Relaxed surfaces of AlMn2Fe2B4 (Immm)

Miller indices refer to the conventional cell with roughly a = 3.0 Å, b = 18.6 Å, c = 2.9 Å. A slab's termination, or an adsorbate's site, needn't be the most stable one. Unless it was free, the lattice is the bulk crystal's, which may come from another functional.

A (010) slab (8 Al, 32 B, 16 Fe and 16 Mn atoms, net moment 1.4 μB), relaxed in r2SCAN:
72
Lattice="2.9492 0 0 0 11.586 0 0 0 33.0294" pbc="T T F"
Al 0 0.017 7.149
Al 0 2.858 7.151
Mn 1.475 4.316 8.733
Mn 1.475 7.232 8.711
Mn 1.475 10.144 8.727
Mn 1.475 1.436 8.775
B 0 2.886 9.434
B 0 5.793 9.364
B 0 8.701 9.367
B 0 11.584 9.431
B 1.475 2.87 10.447
B 1.475 5.772 10.388
B 1.475 8.695 10.39
B 1.475 11.573 10.442
Fe 0 1.454 11.026
Fe 0 4.373 10.997
Fe 0 7.272 10.992
Fe 0 10.144 11.013
Fe 1.475 5.728 12.632
Fe 1.475 8.607 12.633
Fe 1.475 2.843 12.652
Fe 1.475 11.515 12.651
B 0 1.413 13.246
B 0 4.308 13.244
B 0 7.197 13.246
B 0 10.096 13.243
B 1.475 1.398 14.246
B 1.475 4.3 14.242
B 1.475 7.188 14.24
B 1.475 10.081 14.24
Mn 0 2.855 14.909
Mn 0 5.75 14.903
Mn 0 8.645 14.904
Mn 0 11.542 14.909
Al 1.475 1.409 16.517
Al 1.475 4.306 16.516
Al 1.475 7.198 16.513
Al 1.475 10.094 16.513
Mn 0 2.859 18.126
Mn 0 5.754 18.126
Mn 0 8.648 18.121
Mn 0 11.547 18.121
B 1.475 1.423 18.79
B 1.475 4.315 18.79
B 1.475 7.203 18.787
B 1.475 10.105 18.783
B 0 1.408 19.786
B 0 4.306 19.783
B 0 7.195 19.786
B 0 10.091 19.783
Fe 1.475 2.896 20.396
Fe 1.475 5.775 20.398
Fe 1.475 8.661 20.378
Fe 1.475 11.575 20.378
Fe 0 1.359 22.017
Fe 0 4.232 22.037
Fe 0 7.131 22.032
Fe 0 10.049 22.003
B 1.475 2.809 22.639
B 1.475 5.731 22.642
B 1.475 8.634 22.583
B 1.475 11.516 22.587
B 0 8.617 23.595
B 0 11.506 23.599
B 0 2.802 23.663
B 0 5.71 23.665
Mn 1.475 1.36 24.302
Mn 1.475 4.271 24.318
Mn 1.475 7.188 24.296
Mn 1.475 10.067 24.255
Al 0 8.645 25.878
Al 0 11.486 25.88

A (010) slab (4 Al, 16 B, 8 Fe and 8 Mn atoms), relaxed in r2SCAN with the first 16 atoms held:
36
Lattice="2.9492 0 0 0 5.793 0 0 0 31.4217" pbc="T T F"
Fe 1.475 2.831 12.643
Fe 1.475 5.728 12.643
B 0 1.411 13.242
B 0 4.307 13.242
B 1.475 1.4 14.242
B 1.475 4.296 14.242
Mn 0 2.855 14.907
Mn 0 5.751 14.907
Al 1.475 1.407 16.515
Al 1.475 4.303 16.515
Mn 0 2.856 18.122
Mn 0 5.752 18.122
B 1.475 1.414 18.787
B 1.475 4.311 18.787
B 0 1.403 19.787
B 0 4.3 19.787
Al 0 2.889 7.132
Al 0 5.786 7.132
Mn 1.475 1.443 8.724
Mn 1.475 4.339 8.724
B 0 0.002 9.422
B 0 2.899 9.422
B 1.475 2.889 10.404
B 1.475 5.785 10.404
Fe 0 1.47 11.005
Fe 0 4.367 11.005
Fe 1.475 2.882 20.391
Fe 1.475 5.778 20.391
Fe 0 1.338 22.02
Fe 0 4.234 22.02
B 1.475 2.818 22.614
B 1.475 5.714 22.614
B 0 2.808 23.648
B 0 5.705 23.648
Mn 1.475 1.371 24.296
Mn 1.475 4.268 24.296

A (121) slab (12 Al, 48 B, 24 Fe and 24 Mn atoms), relaxed in r2SCAN:
108
Lattice="8.2674 0 0 -4.1254 9.6061 0 0 0 25.3657" pbc="T T F"
B -0.019 7.423 7.158
B 4.115 7.423 7.158
Mn -2.135 8.035 7.278
Mn 1.999 8.035 7.278
B 1.002 3.517 7.403
B 5.136 3.517 7.403
Al 4.062 0.017 7.512
Al 8.196 0.017 7.512
Fe -1.095 4.057 7.562
Fe 3.039 4.057 7.562
Fe 0.95 5.641 7.834
Fe 5.084 5.641 7.834
B -1.08 6.222 7.774
B 3.054 6.222 7.774
B -0.059 2.259 7.91
B 4.074 2.259 7.91
Mn 1.99 1.616 7.957
Mn 6.124 1.616 7.957
B -2.103 6.907 9.139
B 2.031 6.907 9.139
B -1.054 2.929 9.343
B 3.08 2.929 9.343
Mn -0.044 7.579 9.326
Mn 4.09 7.579 9.326
Fe 1.004 3.571 9.525
Fe 5.138 3.571 9.525
Al -2.111 9.162 9.635
Al 2.023 9.162 9.635
Fe -1.101 5.154 9.767
Fe 3.033 5.154 9.767
Mn -0.032 1.126 9.967
Mn 4.102 1.126 9.967
B 0.986 5.727 9.967
B 5.12 5.727 9.967
B 2.024 1.77 10.152
B 6.158 1.77 10.152
B -0.062 6.482 11.183
B 4.072 6.482 11.183
Mn -2.125 7.137 11.316
Mn 2.009 7.137 11.316
B 0.973 2.515 11.376
B 5.107 2.515 11.376
Fe -1.083 3.111 11.523
Fe 3.051 3.111 11.523
Al -0.066 8.708 11.671
Al 4.068 8.708 11.671
Fe 0.93 4.706 11.833
Fe 5.064 4.706 11.833
Mn 1.986 0.669 12.018
Mn 6.12 0.669 12.018
B -1.12 5.296 11.977
B 3.014 5.296 11.977
B -0.078 1.318 12.158
B 4.056 1.318 12.158
B -2.167 6.033 13.208
B 1.966 6.033 13.208
Mn -0.097 6.682 13.348
Mn 4.037 6.682 13.348
B 3.009 2.055 13.389
B 7.142 2.055 13.389
Fe 0.959 2.646 13.533
Fe 5.093 2.646 13.533
Al -2.171 8.25 13.694
Al 1.963 8.25 13.694
Fe -1.162 4.241 13.843
Fe 2.972 4.241 13.843
Mn 4.013 0.215 14.049
Mn 8.147 0.215 14.049
B 0.915 4.836 13.989
B 5.049 4.836 13.989
B 1.951 0.869 14.182
B 6.085 0.869 14.182
B -0.135 5.581 15.214
B 3.998 5.581 15.214
B 0.903 1.624 15.398
B 5.037 1.624 15.398
Mn -2.213 6.226 15.398
Mn 1.921 6.226 15.398
Fe 2.989 2.198 15.598
Fe 7.123 2.198 15.598
Al -0.126 7.796 15.731
Al 4.008 7.796 15.731
Fe 0.885 3.781 15.84
Fe 5.019 3.781 15.84
B -1.191 4.423 16.023
B 2.942 4.423 16.023
Mn -2.193 9.379 16.039
Mn 1.941 9.379 16.039
B -0.142 0.445 16.227
B 3.991 0.445 16.227
Mn -0.101 5.736 17.408
Mn 4.032 5.736 17.408
Fe 0.938 1.71 17.532
Fe 5.072 1.71 17.532
B -2.186 5.093 17.455
B 1.948 5.093 17.455
B 2.969 1.129 17.592
B 7.102 1.129 17.592
Fe -1.15 3.295 17.804
Fe 2.983 3.295 17.804
Al -2.173 7.335 17.854
Al 1.96 7.335 17.854
B 0.887 3.835 17.962
B 5.021 3.835 17.962
Mn -0.102 8.922 18.087
Mn 4.032 8.922 18.087
B -2.218 9.535 18.207
B 1.916 9.535 18.207

A (101) slab (10 Al, 40 B, 20 Fe and 20 Mn atoms), relaxed in r2SCAN with the first 36 atoms held:
90
Lattice="8.2674 0 0 2.0379 9.3747 0 0 0 23.6209" pbc="T T F"
Fe 2.961 5.487 10.223
Fe 7.095 5.487 10.223
B 5.048 6.086 10.245
B 9.181 6.086 10.245
B 3.004 3.256 10.26
B 7.138 3.256 10.26
Fe 0.957 3.855 10.281
Fe 5.091 3.855 10.281
Mn 4.022 1.588 11.291
Mn 8.156 1.588 11.291
B 1.96 2.253 11.298
B 6.094 2.253 11.298
B 3.988 7.083 11.273
B 8.121 7.083 11.273
Mn 1.926 7.748 11.28
Mn 6.059 7.748 11.28
Al 3.993 9.355 11.285
Al 8.127 9.355 11.285
B 0.9 3.25 12.326
B 5.034 3.25 12.326
Fe 2.987 3.849 12.348
Fe 7.12 3.849 12.348
Fe 4.991 5.481 12.289
Fe 9.125 5.481 12.289
B 2.944 6.08 12.311
B 7.077 6.08 12.311
B 1.884 7.076 13.34
B 6.017 7.076 13.34
Mn 3.955 7.741 13.347
Mn 8.089 7.741 13.347
Mn 1.918 1.582 13.357
Mn 6.052 1.582 13.357
B 3.99 2.247 13.364
B 8.123 2.247 13.364
Al 6.022 9.349 13.352
Al 10.156 9.349 13.352
Al 1.96 0.007 7.024
Al 6.094 0.007 7.024
Mn 4.014 1.626 7.165
Mn 8.148 1.626 7.165
B 1.987 2.239 7.175
B 6.121 2.239 7.175
B 4.03 7.152 7.165
B 8.164 7.153 7.166
Mn 1.924 7.77 7.152
Mn 6.058 7.77 7.152
B 0.94 3.305 8.018
B 5.074 3.305 8.018
B 2.988 6.101 8.036
B 7.121 6.101 8.036
Fe 2.984 3.878 8.213
Fe 7.118 3.878 8.213
Fe 5.007 5.52 8.171
Fe 9.141 5.52 8.171
Mn 1.987 1.607 9.247
Mn 6.12 1.608 9.247
B 4.066 2.31 9.206
B 8.199 2.31 9.206
B 1.962 7.059 9.2
B 6.095 7.059 9.2
Mn 4.021 7.761 9.243
Mn 8.154 7.761 9.243
Al 6.082 9.37 9.222
Al 10.216 9.37 9.222
Fe 2.913 5.462 14.308
Fe 7.047 5.462 14.308
B 2.933 3.195 14.418
B 7.066 3.195 14.418
Fe 0.911 3.849 14.387
Fe 5.044 3.849 14.387
B 4.972 6.119 14.382
B 9.105 6.119 14.382
Mn 1.921 7.695 15.444
Mn 6.055 7.695 15.444
Mn 4.022 1.591 15.452
Mn 8.155 1.591 15.452
Al 3.983 9.326 15.506
Al 8.117 9.326 15.506
B 1.937 2.194 15.629
B 6.07 2.194 15.629
B 3.969 7.066 15.615
B 8.103 7.066 15.615
Fe 3.001 3.853 16.358
Fe 7.135 3.853 16.358
Fe 4.982 5.367 16.352
Fe 9.116 5.367 16.352
B 2.896 5.976 16.413
B 7.03 5.976 16.413
B 0.866 3.271 16.451
B 5 3.271 16.451

A (141) slab (12 Al, 48 B, 24 Fe and 24 Mn atoms), relaxed in r2SCAN with the first 40 atoms held:
108
Lattice="8.2674 0 0 -2.0212 10.2572 0 0 0 25.2311" pbc="T T F"
Al 0 0 10.536
Al 4.134 0 10.536
B 1.049 3.411 10.917
B 5.183 3.411 10.917
Mn 2.067 1.469 11.189
Mn 6.201 1.469 11.189
Fe 3.136 3.951 11.179
Fe 7.269 3.951 11.179
B 0.005 2.075 11.463
B 4.139 2.075 11.463
B 0.003 7.344 11.498
B 4.137 7.344 11.498
Fe 1.006 5.468 11.783
Fe 5.14 5.468 11.783
Mn 2.075 7.949 11.772
Mn 6.209 7.949 11.772
B -1.041 6.007 12.044
B 3.093 6.007 12.044
Al 0.008 9.419 12.425
Al 4.142 9.419 12.425
B 3.079 2.573 12.806
B 7.213 2.573 12.806
Mn -0.037 0.631 13.078
Mn 4.097 0.631 13.078
Fe 1.032 3.112 13.067
Fe 5.165 3.112 13.067
B 2.035 1.236 13.352
B 6.168 1.236 13.352
B 2.033 6.505 13.387
B 6.166 6.505 13.387
Fe 3.036 4.629 13.671
Fe 7.17 4.629 13.671
Mn -0.029 7.111 13.661
Mn 4.104 7.111 13.661
B 0.989 5.169 13.933
B 5.122 5.169 13.933
Al 2.038 8.58 14.314
Al 6.172 8.58 14.314
B 0.975 1.734 14.695
B 5.109 1.734 14.695
B 1.053 5.241 7.239
B 5.187 5.241 7.239
Mn 2.045 3.265 7.363
Mn 6.179 3.265 7.363
Fe -1.037 5.687 7.486
Fe 3.097 5.687 7.486
B 0.039 3.929 7.627
B 4.173 3.929 7.627
B 0.09 9.011 7.752
B 4.223 9.011 7.752
Mn 2.106 9.632 7.983
Mn 6.239 9.632 7.983
Fe 1.035 7.172 8.086
Fe 5.168 7.172 8.086
B -0.995 7.749 8.138
B 3.138 7.749 8.138
Al 2.078 0.824 8.582
Al 6.212 0.824 8.582
B 3.154 4.239 9.053
B 7.288 4.239 9.053
Mn 0.043 2.317 9.175
Mn 4.176 2.317 9.175
Fe 1.096 4.807 9.347
Fe 5.23 4.807 9.347
B 2.106 2.905 9.566
B 6.24 2.905 9.566
B 2.111 8.171 9.599
B 6.245 8.171 9.599
Fe -1.021 6.322 9.87
Fe 3.112 6.322 9.87
Mn 0.035 8.779 9.914
Mn 4.169 8.779 9.914
B 1.065 6.851 10.168
B 5.199 6.851 10.168
Fe 3.06 2.264 14.986
Fe 7.193 2.264 14.986
Mn -0.023 10.047 14.96
Mn 4.111 10.047 14.96
B -0.074 0.401 15.265
B 4.059 0.401 15.265
B -0.068 5.677 15.268
B 4.065 5.677 15.268
Fe 0.961 3.784 15.538
Fe 5.095 3.784 15.538
Mn 2.003 6.264 15.564
Mn 6.137 6.264 15.564
B 3.016 4.36 15.824
B 7.15 4.36 15.824
Al -0.02 7.733 16.406
Al 4.113 7.733 16.406
B 3.052 0.841 16.738
B 7.186 0.841 16.738
Fe 1.018 1.412 16.778
Fe 5.152 1.412 16.778
Mn 2.052 9.214 16.862
Mn 6.186 9.214 16.862
B -0.065 9.844 17.13
B 4.068 9.844 17.13
Fe 3.07 2.897 17.354
Fe 7.204 2.897 17.354
B 2.033 4.719 17.373
B 6.166 4.719 17.373
Mn 0.001 5.295 17.426
Mn 4.134 5.295 17.426
B 0.98 3.371 17.629
B 5.114 3.371 17.629
Al 2.076 6.859 18.082
Al 6.209 6.859 18.082
